Relaxed structures: I-4 Ni3P(100) on I4/mmm TiAl3(001)

2 cells of Ni3P(100) on 5 of TiAl3(001), with [010] along [120]; the film is strained by −1.2% and −3.5% in the plane and +3.5% along its normal. The learned potential PET-MAD placed the film on the substrate, for up to three pairs of terminations. DFT then relaxed up to 6 Å on each side of the interface, with the rest of the substrate held and the rest of the film rigid, and the same atoms of each slab alone.

The interface (45 Al, 72 Ni, 24 P and 15 Ti atoms), relaxed in r2SCAN+rVV10:
156
Lattice="3.8156 7.6313 0 -7.6313 3.8156 0 0 0 38.4" pbc="T T F"
Al -3.816 1.908 6.732
Al 0 1.908 6.732
Al -5.726 3.818 6.732
Al -1.91 3.818 6.732
Al 1.906 3.818 6.732
Al -3.816 5.724 6.732
Al 0 5.724 6.732
Al -1.91 7.633 6.732
Al 1.906 7.633 6.732
Al -3.816 9.539 6.732
Al -1.908 1.907 8.83
Ti -7.63 3.814 8.771
Ti -3.815 3.814 8.771
Ti 0.001 3.814 8.771
Al -5.724 5.723 8.83
Al -1.908 5.723 8.83
Al 1.907 5.723 8.83
Ti -3.815 7.63 8.771
Ti 0.001 7.63 8.771
Al -1.908 9.539 8.83
Al -3.816 1.907 10.917
Al 0 1.907 10.917
Al -5.724 3.816 10.917
Al -1.909 3.816 10.917
Al 1.907 3.816 10.917
Al -3.816 5.723 10.917
Al 0 5.723 10.917
Al -1.909 7.632 10.917
Al 1.907 7.632 10.917
Al -3.816 9.538 10.917
Ti -1.893 1.899 13.034
Al -3.814 3.805 12.996
Al 0.004 3.822 13.03
Ti -5.728 5.718 13.037
Ti -1.912 5.734 13.029
Al -3.826 7.649 13.024
Al 0.012 7.625 13.03
Ti -1.907 9.531 13.036
Ti 1.911 5.729 13.07
Al -3.813 11.433 13.052
Al -5.716 3.796 15.135
Al -1.907 3.756 15.085
Al 1.9 3.878 15.133
Al -3.858 5.73 15.05
Al -1.914 7.684 15.113
Al 0.025 9.52 15.109
Al -0.009 1.904 15.175
Al 0.059 5.732 15.164
Al 1.921 7.589 15.183
Al -3.843 9.543 15.252
Al -1.956 5.696 16.777
Al -5.679 5.879 16.985
Al -2.019 1.754 17.137
Al -1.804 9.577 17.105
Ti -3.774 3.846 17.226
Ti -0.102 3.877 17.37
Ti -7.528 3.864 17.476
Ti -0.154 7.485 17.457
Ti -3.622 7.651 17.523
Al 1.972 5.747 17.872
Ni -1.854 2.993 19.026
Ni -5.532 4.803 18.971
Ni -1.869 5.517 19.022
Ni -5.696 7.379 19.033
Ni 1.695 7.86 19.189
Ni -2.578 9.815 19.236
P 0.167 2.238 19.334
Ni -0.18 9.516 19.464
P -3.583 4.125 19.606
P -0.006 6.405 19.744
P -3.941 8.288 19.954
Ni -7.456 4.075 20.112
Ni -0.124 4.232 20.382
Ni -1.813 7.616 20.447
Ni -3.888 6.13 20.456
Ni 1.903 5.683 20.681
Ni -1.36 1.924 21.098
Ni -5.161 3.774 21.102
Ni -6.258 6.157 21.235
Ni -2.37 4.26 21.36
Ni 0.491 7.866 21.439
P -1.081 9.388 21.545
Ni -3.341 9.722 21.635
P 2.66 7.499 21.692
P 0.984 4.197 22.315
Ni -0.559 5.808 22.28
Ni -4.437 7.668 22.296
P -2.794 6.133 22.361
Ni -3.278 2.587 22.758
Ni -7.082 4.526 22.772
Ni -0.734 3.109 23.049
Ni -4.548 5.024 23.037
Ni -1.741 7.904 23.087
Ni 2.07 5.949 23.192
Ni 1.923 8.425 23.538
Ni -1.854 10.341 23.519
P 0.188 7.107 23.921
P -3.593 9.016 23.916
Ni -2.236 4.767 23.996
Ni -6.061 6.689 23.993
Ni 0.264 5.009 24.542
Ni -3.552 6.917 24.542
P -0.156 1.624 24.608
P -3.971 3.532 24.608
Ni -0.18 8.967 25.006
Ni -3.996 10.875 25.006
Ni -1.958 2.706 25.349
Ni -5.774 4.614 25.349
Ni -1.334 6.733 25.523
Ni -5.149 8.641 25.523
Ni 1.348 7.133 25.812
Ni -2.467 9.04 25.812
P -1.178 4.68 26.147
P -4.994 6.588 26.147
Ni 0.421 3.1 26.239
Ni -3.394 5.008 26.239
Ni -0.651 1.005 26.834
Ni -4.467 2.913 26.834
P 0.939 8.963 26.957
P -2.877 10.871 26.957
Ni 0.519 5.487 27.294
Ni -3.297 7.394 27.294
Ni -0.783 7.829 27.597
Ni -4.598 9.736 27.597
Ni -1.766 3.143 27.737
Ni -5.581 5.051 27.737
Ni -1.843 5.608 28.093
Ni -5.659 7.515 28.093
P 0.196 2.327 28.443
P -3.62 4.235 28.443
Ni 1.562 7.583 28.508
Ni -2.254 9.491 28.508
Ni -3.618 2.099 29.053
Ni -7.433 4.006 29.053
P -0.158 6.415 29.217
P -3.974 8.323 29.217
Ni -0.113 4.191 29.468
Ni -3.929 6.099 29.468
Ni -1.378 1.87 29.985
Ni -5.193 3.777 29.985
Ni 1.85 5.619 30.103
Ni -1.966 7.527 30.103
Ni -2.406 4.306 30.265
Ni -6.222 6.214 30.265
Ni 0.493 7.88 30.754
Ni -3.322 9.788 30.754
P 2.642 7.523 30.878
P -1.174 9.43 30.878
Ni -0.567 5.697 31.31
Ni -4.382 7.605 31.31
Ni -3.237 2.669 31.572
P 1.11 4.137 31.607
Ni -7.053 4.577 31.572
P -2.705 6.044 31.607
Ni -0.72 3.161 31.744
Ni -4.536 5.069 31.744

The strained slab of I-4 Ni3P(100) alone (72 Ni and 24 P atoms), relaxed in r2SCAN+rVV10:
96
Lattice="3.8156 7.6313 0 -7.6313 3.8156 0 0 0 25.92" pbc="T T F"
Ni -1.672 3.044 6.494
Ni -5.488 4.952 6.494
P 0.258 2.235 6.848
P -3.558 4.143 6.848
Ni -1.768 5.506 6.82
Ni -5.583 7.413 6.82
Ni 1.633 7.855 7.208
Ni -2.182 9.763 7.208
P 0.026 6.442 7.469
P -3.79 8.35 7.469
Ni -3.532 2.156 7.705
Ni -7.348 4.064 7.705
Ni -0.05 4.214 7.968
Ni -3.865 6.122 7.968
Ni 1.966 5.58 8.313
Ni -1.85 7.488 8.313
Ni -1.254 1.986 8.641
Ni -5.07 3.894 8.641
Ni -2.415 4.243 8.849
Ni -6.231 6.151 8.849
P 2.646 7.535 9.223
P -1.17 9.443 9.223
Ni 0.412 7.843 9.338
Ni -3.404 9.751 9.338
P 1.018 4.175 9.932
Ni -0.581 5.723 9.887
P -2.798 6.083 9.932
Ni -4.397 7.631 9.887
Ni -3.266 2.635 10.355
Ni -7.081 4.543 10.355
Ni -0.729 3.114 10.659
Ni -4.544 5.021 10.658
Ni 2.076 5.977 10.778
Ni -1.74 7.885 10.778
Ni 1.96 8.451 11.156
Ni -1.856 10.359 11.156
P 0.212 7.107 11.535
P -3.604 9.015 11.535
Ni -2.23 4.783 11.614
Ni -6.046 6.691 11.614
P -0.14 1.63 12.225
P -3.956 3.538 12.225
Ni 0.279 5.015 12.159
Ni -3.536 6.923 12.159
Ni -0.165 8.973 12.623
Ni -3.981 10.881 12.623
Ni -1.943 2.712 12.966
Ni -5.759 4.62 12.966
Ni -1.319 6.739 13.14
Ni -5.134 8.646 13.14
Ni 1.364 7.138 13.429
Ni -2.452 9.046 13.429
P -1.163 4.686 13.764
P -4.978 6.594 13.764
Ni 0.437 3.106 13.856
Ni -3.379 5.014 13.856
Ni -0.636 1.011 14.45
Ni -4.451 2.919 14.45
P 0.954 8.969 14.573
P -2.862 10.877 14.573
Ni 0.534 5.492 14.911
Ni -3.282 7.4 14.911
Ni -0.767 7.834 15.214
Ni -4.583 9.742 15.214
Ni -1.751 3.149 15.354
Ni -5.566 5.057 15.354
Ni -1.828 5.614 15.71
Ni -5.643 7.521 15.71
P 0.211 2.333 16.059
P -3.605 4.241 16.059
Ni 1.577 7.589 16.125
Ni -2.239 9.497 16.125
Ni -3.603 2.104 16.67
Ni -7.418 4.012 16.67
P -0.143 6.421 16.834
P -3.959 8.329 16.834
Ni -0.098 4.197 17.085
Ni -3.913 6.104 17.085
Ni -1.362 1.876 17.602
Ni -5.178 3.783 17.602
Ni 1.865 5.625 17.72
Ni -1.951 7.533 17.72
Ni -2.391 4.312 17.882
Ni -6.207 6.22 17.882
Ni 0.509 7.886 18.371
Ni -3.307 9.794 18.371
P 2.657 7.528 18.495
P -1.159 9.436 18.495
Ni -0.551 5.703 18.927
Ni -4.367 7.611 18.927
Ni -3.222 2.675 19.189
P 1.126 4.143 19.224
Ni -7.038 4.583 19.189
P -2.69 6.05 19.224
Ni -0.705 3.167 19.361
Ni -4.521 5.075 19.361

The interface (45 Al, 72 Ni, 24 P and 15 Ti atoms), relaxed in r2SCAN+rVV10:
156
Lattice="3.8156 7.6313 0 -7.6313 3.8156 0 0 0 38.4" pbc="T T F"
Al -3.816 1.908 6.67
Al 0 1.908 6.67
Al -5.726 3.818 6.669
Al -1.91 3.818 6.669
Al 1.906 3.818 6.669
Al -3.816 5.724 6.67
Al 0 5.724 6.67
Al -1.91 7.633 6.669
Al 1.906 7.633 6.669
Al -3.816 9.539 6.67
Ti -7.63 3.814 8.709
Ti -3.815 3.814 8.709
Ti 0.001 3.814 8.709
Ti -3.815 7.63 8.709
Ti 0.001 7.63 8.709
Al -1.908 1.907 8.768
Al -5.724 5.723 8.768
Al -1.908 5.723 8.768
Al 1.907 5.723 8.768
Al -1.908 9.539 8.768
Al -3.816 1.907 10.855
Al 0 1.907 10.855
Al -5.724 3.816 10.855
Al -1.909 3.816 10.855
Al 1.907 3.816 10.855
Al -3.816 5.723 10.855
Al 0 5.723 10.855
Al -1.909 7.632 10.855
Al 1.907 7.632 10.855
Al -3.816 9.538 10.855
Al -3.8 7.619 12.949
Al 0.008 0.024 12.966
Ti -1.911 1.925 12.994
Al -3.814 3.816 13.008
Al 0.007 3.803 12.983
Ti -5.713 5.719 12.988
Ti -1.899 5.702 12.974
Ti 1.919 5.725 12.971
Al -0.002 7.64 12.966
Ti -1.904 9.558 12.963
Al -0.052 5.707 15.036
Al -5.716 7.554 15.046
Al -1.899 7.604 15.047
Al 1.953 7.738 15.043
Al -3.728 9.556 15.004
Al -3.817 1.923 15.13
Al -3.809 5.692 15.108
Al 0.013 1.934 15.173
Al -1.897 3.79 15.186
Al -5.737 3.86 15.161
Al 1.961 5.757 16.658
Ti 0.135 7.627 17.105
Ti -3.906 7.663 17.142
Al -1.914 9.432 17.082
Al -1.956 5.743 17.164
Al -5.793 5.691 17.338
Al -1.849 1.974 17.422
Ti -3.891 3.731 17.423
Ti 0.134 3.983 17.393
Ti -3.84 11.391 17.415
Ni -3.789 5.56 18.868
Ni 2.42 5.779 18.914
Ni -1.677 7.52 18.899
P 0.188 6.165 18.993
Ni -0.333 2.343 19.207
Ni -5.673 7.04 19.291
P -3.76 7.997 19.444
Ni 1.444 8.024 19.439
Ni -2.519 9.831 19.385
Ni -1.533 4.912 19.469
Ni -6.132 4.639 19.56
Ni -2.766 2.809 19.652
P 3.466 7.366 20.141
P -0.541 9.064 20.157
Ni 0.737 4.802 20.584
Ni -2.885 6.627 20.802
P -0.963 3.453 21.024
P -4.685 5.421 21.014
Ni -0.421 7.032 21.002
Ni -4.266 9.061 21.184
Ni -4.788 3.271 21.281
Ni -1.012 1.32 21.458
Ni 1.114 2.629 21.703
Ni -2.718 4.487 21.798
Ni -2.029 8.725 21.922
Ni 1.717 6.811 22.013
Ni 0.534 9.104 22.141
Ni -3.208 11.023 22.18
P 1.801 4.721 22.599
Ni -0.422 5.043 22.734
P -1.911 6.657 22.703
Ni -4.254 6.987 22.761
Ni -1.416 2.906 23.316
Ni -5.202 4.81 23.273
P 0.193 1.355 23.389
P -3.662 3.229 23.375
Ni -0.222 7.497 23.747
Ni -4.085 9.383 23.732
Ni 2.263 7.922 24.048
Ni -1.584 9.804 24.035
Ni 1.252 3.172 24.169
Ni -2.562 5.074 24.199
Ni 1.137 5.641 24.551
Ni -2.679 7.549 24.551
P -0.603 4.303 24.949
P -4.419 6.211 24.949
Ni -3.05 1.939 25.015
Ni -6.866 3.847 25.015
Ni -0.544 2.194 25.566
Ni -4.359 4.102 25.566
P 2.852 6.44 25.632
P -0.963 8.348 25.632
Ni -0.988 6.152 26.029
Ni -4.804 8.06 26.029
Ni 1.049 7.522 26.373
Ni -2.766 9.43 26.373
Ni -2.14 3.914 26.545
Ni -5.956 5.822 26.545
Ni 0.529 4.283 26.828
Ni -3.287 6.191 26.828
P -1.967 1.877 27.195
P -5.782 3.785 27.195
Ni -0.365 0.297 27.281
Ni -4.18 2.205 27.281
Ni 2.369 5.826 27.841
Ni -1.446 7.734 27.841
P 0.135 6.131 27.957
P -3.681 8.039 27.957
Ni -0.285 2.67 28.374
Ni -4.101 4.577 28.374
Ni -1.563 4.971 28.614
Ni -5.379 6.879 28.614
Ni 1.231 7.957 28.742
Ni -2.585 9.865 28.742
Ni -2.669 2.772 29.186
Ni -6.485 4.679 29.186
Ni 0.766 4.758 29.49
Ni -3.05 6.666 29.49
P 3.183 7.167 29.458
P -0.633 9.075 29.458
Ni -0.576 6.897 30.043
Ni -4.392 8.805 30.043
P -0.981 3.502 30.355
P -4.797 5.41 30.355
Ni -0.986 1.337 30.575
Ni -4.802 3.245 30.575
Ni 1.081 2.807 30.962
Ni -2.734 4.715 30.962
Ni 1.713 6.715 31.014
Ni -2.103 8.623 31.014
Ni 0.509 8.859 31.183
Ni -3.306 10.767 31.183
Ni -0.288 5.062 31.68
Ni -4.103 6.97 31.68
P 1.91 4.682 31.784
P -1.906 6.59 31.784

The strained slab of I-4 Ni3P(100) alone (72 Ni and 24 P atoms), relaxed in r2SCAN+rVV10:
96
Lattice="3.8156 7.6313 0 -7.6313 3.8156 0 0 0 26.88" pbc="T T F"
P 0.261 6.126 6.932
P -3.555 8.034 6.931
Ni 2.459 5.739 7.024
Ni -1.356 7.647 7.024
Ni -0.116 2.806 7.537
Ni -3.931 4.713 7.536
Ni -1.48 5.054 7.694
Ni -5.296 6.962 7.694
Ni 1.267 7.896 7.764
Ni -2.549 9.804 7.764
Ni -2.607 2.822 8.156
Ni -6.423 4.73 8.156
P 3.299 7.222 8.353
P -0.517 9.13 8.352
Ni 0.822 4.873 8.658
Ni -2.994 6.781 8.657
Ni -0.491 6.989 9.218
Ni -4.307 8.897 9.218
P -0.94 3.626 9.264
P -4.755 5.534 9.264
Ni -0.935 1.398 9.527
Ni -4.751 3.305 9.526
Ni 1.071 2.79 9.971
Ni -2.745 4.698 9.971
Ni 1.772 6.826 10.082
Ni -2.043 8.734 10.082
Ni 0.574 9.094 10.339
Ni -3.242 11.002 10.34
P 1.866 4.771 10.773
P -1.949 6.679 10.773
Ni -0.365 5.074 10.881
Ni -4.18 6.982 10.881
P 0.197 1.361 11.531
Ni -1.391 2.932 11.45
P -3.619 3.268 11.53
Ni -5.206 4.84 11.45
Ni -0.233 7.471 11.89
Ni -4.049 9.379 11.89
Ni 2.276 7.913 12.177
Ni -1.54 9.82 12.178
Ni 1.298 3.184 12.364
Ni -2.518 5.092 12.364
Ni 1.171 5.652 12.699
Ni -2.645 7.56 12.699
P -0.569 4.314 13.097
P -4.384 6.222 13.097
Ni -3.016 1.951 13.163
Ni -6.832 3.858 13.163
Ni -0.509 2.205 13.713
Ni -4.325 4.113 13.713
P 2.887 6.452 13.78
P -0.929 8.36 13.78
Ni -0.954 6.164 14.177
Ni -4.769 8.072 14.177
Ni 1.084 7.534 14.52
Ni -2.732 9.442 14.52
Ni -2.106 3.925 14.693
Ni -5.922 5.833 14.693
Ni 0.563 4.295 14.976
Ni -3.252 6.202 14.976
P -1.932 1.889 15.342
P -5.748 3.796 15.342
Ni -0.33 0.309 15.429
Ni -4.146 2.217 15.429
Ni 2.404 5.837 15.989
Ni -1.412 7.745 15.989
P 0.169 6.142 16.105
P -3.646 8.05 16.105
Ni -0.251 2.681 16.522
Ni -4.066 4.589 16.522
Ni -1.529 4.983 16.762
Ni -5.345 6.89 16.762
Ni 1.265 7.968 16.89
Ni -2.55 9.876 16.89
Ni -2.635 2.783 17.334
Ni -6.45 4.691 17.334
Ni 0.8 4.77 17.638
Ni -3.015 6.678 17.638
P 3.217 7.178 17.606
P -0.598 9.086 17.606
Ni -0.542 6.908 18.191
Ni -4.357 8.816 18.191
P -0.946 3.513 18.503
P -4.762 5.421 18.503
Ni -0.952 1.348 18.723
Ni -4.767 3.256 18.723
Ni 1.116 2.819 19.11
Ni -2.7 4.727 19.11
Ni 1.747 6.727 19.161
Ni -2.069 8.634 19.161
Ni 0.544 8.871 19.331
Ni -3.272 10.778 19.331
Ni -0.253 5.074 19.827
Ni -4.069 6.981 19.827
P 1.944 4.694 19.932
P -1.871 6.602 19.932

The interface (45 Al, 72 Ni, 24 P and 15 Ti atoms), relaxed in r2SCAN+rVV10:
156
Lattice="3.8156 7.6313 0 -7.6313 3.8156 0 0 0 38.4" pbc="T T F"
Al -3.816 1.908 6.694
Al 0 1.908 6.694
Al -5.726 3.818 6.694
Al -1.91 3.818 6.694
Al 1.906 3.818 6.694
Al -3.816 5.724 6.694
Al 0 5.724 6.694
Al -1.91 7.633 6.694
Al 1.906 7.633 6.694
Al -3.816 9.539 6.694
Ti -7.63 3.814 8.734
Ti -3.815 3.814 8.734
Ti 0.001 3.814 8.734
Ti -3.815 7.63 8.734
Ti 0.001 7.63 8.734
Al -1.908 1.907 8.793
Al -5.724 5.723 8.793
Al -1.908 5.723 8.793
Al 1.907 5.723 8.793
Al -1.908 9.539 8.793
Al -3.816 1.907 10.88
Al 0 1.907 10.88
Al -5.724 3.816 10.879
Al -1.909 3.816 10.879
Al 1.907 3.816 10.879
Al -3.816 5.723 10.88
Al 0 5.723 10.88
Al -1.909 7.632 10.879
Al 1.907 7.632 10.879
Al -3.816 9.538 10.88
Ti -1.91 1.921 12.997
Al -3.819 3.826 13.004
Al -0.003 3.822 13.009
Ti -5.733 5.726 13.016
Ti -1.908 5.714 13.019
Ti 1.902 5.714 12.993
Al -3.821 7.615 12.987
Al 0.001 7.625 12.983
Al 3.811 7.63 12.966
Ti -1.906 9.533 12.991
Al 1.91 7.616 15.05
Al -3.854 9.504 15.035
Al -3.797 1.911 15.068
Al 0.026 1.916 15.092
Al -5.722 3.837 15.075
Al 1.894 3.8 15.139
Al -1.908 3.854 15.143
Al -1.914 7.58 15.084
Al -3.85 5.714 15.184
Al -0.01 5.723 15.159
Al -1.967 9.512 16.85
Al -1.82 1.88 16.951
Al 1.918 5.75 17.069
Ti -3.792 11.387 17.1
Al -1.963 5.729 17.236
Al -5.825 5.736 17.292
Ti -3.88 7.587 17.325
Ti 0.03 7.736 17.27
Ti -3.859 3.73 17.497
Ti -0.041 3.929 17.589
Ni 2.472 7.605 18.91
Ni -1.047 9.392 18.897
Ni -6.17 4.037 18.994
Ni -2.451 2.302 19.065
P 0.689 6.464 19.201
Ni 2.377 4.97 19.302
Ni -1.512 6.952 19.262
P -3.02 8.667 19.261
Ni -2.313 4.693 19.599
Ni -6.144 6.502 19.657
P -4.452 5.019 19.831
P -0.659 3.106 19.899
Ni 0.47 8.29 20.473
Ni -3.396 10.319 20.541
Ni -3.785 6.99 20.557
Ni -0.561 1.132 20.733
Ni -4.366 3.047 20.741
Ni -0.02 5.062 20.657
Ni 1.95 6.452 21.224
Ni -1.844 8.422 21.215
P -1.783 6.191 21.444
P 2.07 4.23 21.457
Ni -2.113 2.858 21.606
Ni -5.929 4.767 21.576
Ni 0.364 3.083 22.094
Ni -3.455 4.996 22.061
P 1.698 8.348 22.256
P -2.101 10.279 22.28
Ni -0.094 6.98 22.619
Ni -3.902 8.889 22.625
Ni 3.665 7.546 22.963
Ni -0.143 9.446 22.96
Ni -1.133 4.747 23.082
Ni -4.937 6.639 23.082
Ni 1.373 5.182 23.393
Ni -2.443 7.097 23.394
P -2.863 3.653 23.721
P -6.683 5.558 23.733
Ni -1.274 2.065 23.85
Ni -5.078 3.984 23.84
Ni 1.462 7.588 24.464
Ni -2.353 9.496 24.464
P -0.751 7.918 24.561
P -4.567 9.825 24.561
Ni 0.542 3.561 24.893
Ni -3.273 5.468 24.893
Ni -0.6 5.86 25.183
Ni -4.416 7.768 25.183
Ni 0.032 0.35 25.356
Ni -3.783 2.257 25.356
Ni -1.747 3.622 25.699
Ni -5.563 5.529 25.699
P -1.773 1.427 26.098
P -5.589 3.335 26.098
Ni 1.62 5.682 26.164
Ni -2.196 7.59 26.164
Ni 0.309 7.81 26.705
Ni -3.507 9.717 26.705
P 1.692 3.588 26.778
P -2.124 5.495 26.778
Ni -0.066 2.246 27.144
Ni -3.881 4.153 27.144
Ni -0.169 4.718 27.523
Ni -3.985 6.626 27.523
Ni 2.628 7.562 27.644
Ni -1.188 9.47 27.644
Ni -2.466 2.345 27.938
Ni -6.282 4.252 27.938
P 0.883 6.515 28.39
Ni -1.331 6.863 28.449
P -2.933 8.423 28.39
Ni -5.146 8.771 28.449
Ni -2.339 4.749 28.959
Ni -6.155 6.657 28.959
P -0.741 3.166 29.066
P -4.557 5.074 29.066
Ni 0.518 8.382 29.449
Ni -3.298 10.29 29.449
Ni -0.657 1.093 29.634
Ni -4.473 3.001 29.634
Ni -0.055 5.091 29.989
Ni -3.871 6.999 29.989
Ni 1.962 6.51 30.328
Ni -1.854 8.418 30.328
Ni -2.18 2.828 30.588
Ni -5.996 4.736 30.588
P 1.879 4.248 30.817
P -1.937 6.156 30.817
Ni 0.27 2.831 31.103
Ni -3.545 4.739 31.103
Ni -0.137 7.115 31.436
Ni -3.952 9.023 31.436
P 1.676 8.466 31.459
P -2.14 10.374 31.459
Ni 3.612 7.661 31.764
Ni -0.204 9.569 31.764

The strained slab of I-4 Ni3P(100) alone (72 Ni and 24 P atoms), relaxed in r2SCAN+rVV10:
96
Lattice="3.8156 7.6313 0 -7.6313 3.8156 0 0 0 25.92" pbc="T T F"
Ni 2.584 7.564 6.521
Ni -1.232 9.473 6.521
Ni -2.51 2.253 6.714
Ni -6.325 4.161 6.715
P 0.783 6.544 6.682
P -3.033 8.451 6.682
Ni 2.457 4.989 6.967
Ni -1.358 6.897 6.967
P -0.761 3.147 7.376
P -4.577 5.054 7.377
Ni 1.384 2.787 7.521
Ni -2.432 4.695 7.521
Ni 0.45 8.279 8.031
Ni -3.365 10.186 8.031
Ni 0.027 5.045 8.164
Ni -3.789 6.953 8.164
Ni -0.579 1.168 8.295
Ni -4.394 3.076 8.295
Ni 1.971 6.485 8.802
Ni -1.845 8.393 8.803
P 2.034 4.256 9.053
P -1.781 6.164 9.053
Ni -2.143 2.853 9.22
Ni -5.959 4.761 9.22
Ni 0.314 3.081 9.755
Ni -3.502 4.989 9.755
P 1.675 8.355 9.846
P -2.141 10.262 9.846
Ni -0.097 6.98 10.195
Ni -3.913 8.888 10.195
Ni 3.631 7.536 10.552
Ni -0.184 9.444 10.552
Ni -1.157 4.755 10.687
Ni -4.973 6.663 10.687
Ni 1.36 5.185 10.989
Ni -2.456 7.092 10.989
P -2.884 3.634 11.339
P -6.7 5.542 11.34
Ni -1.295 2.05 11.454
Ni -5.111 3.958 11.454
Ni 1.444 7.579 12.06
Ni -2.372 9.487 12.06
P -0.77 7.909 12.157
P -4.585 9.817 12.157
Ni 0.524 3.552 12.489
Ni -3.292 5.46 12.489
Ni -0.619 5.852 12.779
Ni -4.435 7.76 12.779
Ni 0.014 0.341 12.952
Ni -3.802 2.249 12.952
Ni -1.765 3.613 13.295
Ni -5.581 5.521 13.295
P -1.792 1.418 13.694
P -5.608 3.326 13.694
Ni 1.601 5.674 13.759
Ni -2.215 7.582 13.759
Ni 0.29 7.801 14.301
Ni -3.525 9.709 14.301
P 1.673 3.579 14.374
P -2.142 5.487 14.374
Ni -0.084 2.237 14.74
Ni -3.9 4.145 14.74
Ni -0.188 4.71 15.119
Ni -4.003 6.618 15.119
Ni 2.609 7.554 15.24
Ni -1.206 9.462 15.24
Ni -2.485 2.336 15.534
Ni -6.3 4.244 15.534
Ni 2.466 4.947 16.045
P 0.864 6.506 15.986
Ni -1.349 6.855 16.045
P -2.951 8.414 15.986
Ni -2.358 4.741 16.555
Ni -6.173 6.649 16.555
P -0.76 3.158 16.662
P -4.576 5.065 16.662
Ni 0.499 8.373 17.045
Ni -3.317 10.281 17.045
Ni -0.676 1.085 17.23
Ni -4.491 2.992 17.23
Ni -0.074 5.083 17.585
Ni -3.89 6.99 17.585
Ni 1.943 6.501 17.924
Ni -1.872 8.409 17.924
Ni -2.199 2.82 18.184
Ni -6.014 4.728 18.184
P 1.86 4.239 18.413
P -1.955 6.147 18.413
Ni 0.252 2.822 18.699
Ni -3.564 4.73 18.699
Ni -0.155 7.107 19.032
Ni -3.971 9.015 19.032
P 1.657 8.457 19.055
P -2.158 10.365 19.055
Ni 3.593 7.653 19.359
Ni -0.222 9.561 19.359
